Relaxed surfaces of AlBeB (F-43m)

Miller indices refer to the conventional cell with roughly a = 4.9 Å. A slab's termination, or an adsorbate's site, needn't be the most stable one. Unless it was free, the lattice is the bulk crystal's, which may come from another functional.

A (111) slab (5 Al, 5 B and 5 Be atoms), relaxed in r2SCAN with the first 5 atoms held:
15
Lattice="3.5 0 0 -1.75 3.0311 0 0 0 26.7797" pbc="T T F"
Al 0 2.021 11.247
Be 0 0 12.675
B 0 2.021 13.39
Al 1.75 1.01 14.104
Be 0 2.021 15.533
Be 0 2.021 7.156
B 1.75 1.01 7.649
Al 0 0 8.356
Be 1.75 1.01 9.826
B 0 0 10.561
B 1.75 1.01 16.277
Al 0 0 16.959
Be 1.75 1.01 18.421
B 0 0 19.145
Al 0 2.021 19.791

A (331) slab (10 Al, 10 B and 10 Be atoms), relaxed in r2SCAN with the first 12 atoms held:
30
Lattice="3.5 0 0 1.75 7.628 0 0 0 24.7076" pbc="T T F"
Be 3.5 3.212 10.367
B 1.75 2.007 10.651
Al 3.5 0.803 10.934
Be 1.75 6.022 11.502
B 3.5 4.818 11.786
Al 1.75 3.613 12.07
Be 1.75 1.204 12.638
B 0 0 12.922
Al 3.5 6.424 13.205
Be 3.5 4.015 13.773
B 1.75 2.81 14.057
Al 3.5 1.606 14.341
Be 3.5 2.355 7.134
B 1.75 1.266 7.278
Al 3.5 0.093 7.459
Be 1.75 5.138 8.242
B 3.5 4.059 8.35
Al 1.75 2.858 8.641
Be 1.75 0.444 9.206
B 1.75 6.827 9.462
Al 3.5 5.636 9.769
Be 1.75 6.82 14.931
B 3.5 5.631 15.237
Al 1.75 4.406 15.496
Be 1.75 1.981 16.056
B 3.5 0.799 16.346
Al 3.5 7.247 16.635
Be 3.5 4.666 17.155
B 1.75 3.639 17.459
Al 3.5 2.467 17.713

A (110) slab (9 Al, 9 B and 9 Be atoms), relaxed in r2SCAN:
27
Lattice="3.5 0 0 0 4.9497 0 0 0 27.9199" pbc="T T F"
Al 0 0.062 6.895
B 1.75 1.274 6.982
Be 0 2.327 7.059
Be 1.75 0.014 8.689
Al 1.75 2.492 8.703
B 0 3.725 8.654
Al 0 4.948 10.431
B 1.75 1.243 10.468
Be 0 2.453 10.471
Be 1.75 0.013 12.204
Al 1.75 2.481 12.21
B 0 3.718 12.199
Al 0 0 13.96
B 1.75 1.241 13.96
Be 0 2.468 13.96
Be 1.75 0.013 15.716
Al 1.75 2.481 15.71
B 0 3.718 15.721
Be 0 2.453 17.449
B 1.75 1.243 17.452
Al 0 4.948 17.489
Be 1.75 0.014 19.231
Al 1.75 2.492 19.217
B 0 3.725 19.266
B 1.75 1.274 20.938
Be 0 2.327 20.861
Al 0 0.062 21.025
